Relaxed structures: Al0.625Ga0.375As0.9375Sb0.0625/Ge on Ge(110)

Each layer is strained to the substrate's lattice, and an alloy is one quasirandom cell.

Bulk Al0.625Ga0.375As0.9375Sb0.0625, strained in its (110) plane (10 Al, 15 As, 6 Ga and 1 Sb atoms), relaxed in r2SCAN+rVV10:
32
Lattice="7.9903 0 0 0 11.3 0 0 0 8.0844" pbc="T T T"
Al 3.996 0.003 1.014
As 2.011 4.263 1.031
As 5.978 4.257 1.027
Al 3.997 5.68 1.022
Al 7.986 5.661 1.01
As 2.02 9.855 1.025
As 5.972 9.856 1.027
Al 0 11.211 1.113
As 0 1.41 3.031
As 3.995 1.407 3.03
Al 2.003 2.827 3.034
Al 5.988 2.826 3.034
As 3.992 7.052 3.032
As 7.988 7.056 3.033
Al 2.011 8.454 3.029
Ga 5.974 8.454 3.032
As 2.011 4.267 5.029
As 5.977 4.261 5.034
Al 3.997 5.68 5.04
As 2.015 9.857 5.035
As 5.977 9.858 5.036
Ga -0.001 11.23 4.97
Ga 3.996 0.005 5.05
Al 7.986 5.661 5.053
Sb 0.004 1.404 7.079
As 3.991 1.407 7.076
Al 2.096 2.924 7.068
Ga 5.91 2.901 7.069
As 3.995 7.058 7.072
As 7.989 7.058 7.073
Ga 1.997 8.479 7.07
Ga 5.992 8.479 7.072

A superlattice of the two layers (20 Al, 30 As, 12 Ga, 64 Ge and 2 Sb atoms), relaxed in r2SCAN:
128
Lattice="7.9903 0 0 0 11.3 0 0 0 32.1493" pbc="T T T"
As 1.995 4.173 1.048
As 5.995 4.171 1.049
Al 3.997 5.591 1.012
Al 7.989 5.604 1.031
As 1.996 9.833 1.041
As 5.994 9.836 1.041
Al 0.001 11.258 0.999
Al 3.994 11.256 1.032
As 0.001 1.325 3.019
Al 2 2.732 3.047
As 3.994 6.972 3.026
Al 2.005 8.375 3.021
Ga 5.985 8.377 3.023
As 3.996 1.324 3.066
Al 5.992 2.732 3.051
As 0.001 6.975 3.063
As 2.015 4.195 5.021
As 5.977 4.19 5.03
Al 3.999 5.612 5.042
As 2.019 9.772 5.027
As 5.976 9.776 5.029
Ga 0.002 11.141 4.952
Al 7.988 5.581 5.072
Ga 3.997 11.221 5.069
Sb 0.009 1.323 7.061
As 3.994 1.33 7.081
Al 2.099 2.845 7.053
Ga 5.914 2.821 7.058
As 0.001 6.976 7.082
As 3.997 6.977 7.076
Ga 1.998 8.395 7.061
Ga 5.995 8.395 7.062
As 2.013 4.183 9.095
As 5.98 4.178 9.095
Al 3.999 5.597 9.105
Al 7.989 5.577 9.094
As 2.021 9.777 9.091
As 5.975 9.78 9.09
Al 3.997 11.222 9.093
Al 0.002 11.134 9.186
As 0.001 1.332 11.107
As 3.997 1.33 11.1
Al 2.004 2.744 11.086
Al 5.989 2.745 11.092
As 0.001 6.977 11.109
As 3.994 6.974 11.112
Al 2.011 8.374 11.088
Ga 5.978 8.374 11.086
Ga 7.989 11.142 13.045
As 2.011 4.185 13.068
As 5.98 4.177 13.082
Al 4 5.59 13.115
Al 7.986 5.572 13.121
As 2.014 9.774 13.085
As 5.979 9.771 13.084
Ga 3.999 11.209 13.106
As 4 1.355 15.105
Sb 7.985 1.372 15.134
Al 2.106 2.881 15.127
As 0 7.02 15.114
As 3.994 7.023 15.126
Ga 5.896 2.886 15.163
Ga 1.996 8.461 15.164
Ga 5.993 8.458 15.164
Ge 2.02 4.295 17.129
Ge 5.967 4.301 17.135
Ge 2.01 9.89 17.142
Ge 5.976 9.889 17.143
Ge 3.994 0.028 17.184
Ge 0.002 5.681 17.179
Ge 3.99 5.726 17.222
Ge 7.987 11.251 17.302
Ge 3.992 1.505 19.146
Ge 7.987 7.151 19.148
Ge 0 1.5 19.188
Ge 1.996 2.923 19.155
Ge 5.991 2.917 19.155
Ge 3.995 7.158 19.195
Ge 2.003 8.558 19.184
Ge 5.984 8.56 19.186
Ge 7.988 5.731 21.149
Ge 3.993 0.086 21.151
Ge 7.989 0.095 21.187
Ge 1.992 4.311 21.171
Ge 5.994 4.311 21.168
Ge 3.993 5.717 21.168
Ge 1.992 9.976 21.176
Ge 5.995 9.978 21.177
Ge 3.993 1.497 23.156
Ge 7.989 1.499 23.182
Ge 1.995 2.91 23.177
Ge 5.992 2.91 23.175
Ge 3.994 7.144 23.159
Ge 7.988 7.146 23.152
Ge 1.997 8.56 23.171
Ge 5.99 8.561 23.172
Ge 3.994 0.085 25.158
Ge 7.989 0.082 25.169
Ge 1.997 4.325 25.175
Ge 5.99 4.324 25.174
Ge 3.994 5.738 25.161
Ge 7.989 5.738 25.157
Ge 1.997 9.97 25.175
Ge 5.99 9.97 25.176
Ge 3.994 1.495 27.159
Ge 7.989 1.496 27.159
Ge 1.996 2.91 27.176
Ge 5.992 2.91 27.176
Ge 3.994 7.146 27.159
Ge 7.989 7.146 27.158
Ge 1.997 8.559 27.177
Ge 5.991 8.559 27.178
Ge -0.001 0.094 29.155
Ge 3.995 0.095 29.164
Ge 1.997 4.333 29.173
Ge 5.992 4.334 29.172
Ge -0.001 5.748 29.163
Ge 3.995 5.746 29.16
Ge 1.997 9.981 29.173
Ge 5.992 9.981 29.175
Ge 1.996 2.843 31.12
Ge 5.993 2.844 31.119
Ge 1.998 8.492 31.121
Ge 5.992 8.493 31.124
Ge 3.996 1.435 31.208
Ge 7.989 1.435 31.188
Ge 3.995 7.082 31.202
Ge 7.989 7.083 31.209
